Relaxed crystal structures

CuMg2InSe4 (I-4), relaxed in r2SCAN:
{"group": "I-4", "cell": {"a": 5.879, "c": 11.78}, "sites": [["Mg", "2a", 0, 0, 0], ["In", "2b", 0, 0, 0.5], ["Mg", "2c", 0, 0.5, 0.25], ["Cu", "2d", 0, 0.5, 0.75], ["Se", "8g", 0.2574, 0.238, 0.1312]]}

Mg4CdSe5 (Cmc21), relaxed in r2SCAN:
{"group": "Cmc2_1", "cell": {"a": 21.218, "b": 7.347, "c": 6.873}, "sites": [["Cd", "4a", 0, 0.33, 0], ["Mg", "8b", 0.2011, 0.3341, -0.0001], ["Mg", "8b", 0.3984, 0.3335, -0.0003], ["Se", "4a", 0, 0.3245, 0.3871], ["Se", "8b", 0.2003, 0.335, 0.3759], ["Se", "8b", 0.3967, 0.3367, 0.3745]]}

Mg2CdZnSe4 (I-4), relaxed in r2SCAN:
{"group": "I-4", "cell": {"a": 5.919, "c": 11.852}, "sites": [["Mg", "2a", 0, 0, 0], ["Cd", "2b", 0, 0, 0.5], ["Mg", "2c", 0, 0.5, 0.25], ["Zn", "2d", 0, 0.5, 0.75], ["Se", "8g", 0.2515, 0.2358, 0.131]]}

CuMg2InSe4 (I-4), relaxed in r2SCANh:
{"group": "I-4", "cell": {"a": 5.871, "c": 11.77}, "sites": [["Mg", "2a", 0, 0, 0], ["In", "2b", 0, 0, 0.5], ["Mg", "2c", 0, 0.5, 0.25], ["Cu", "2d", 0, 0.5, 0.75], ["Se", "8g", 0.2569, 0.2393, 0.1306]]}
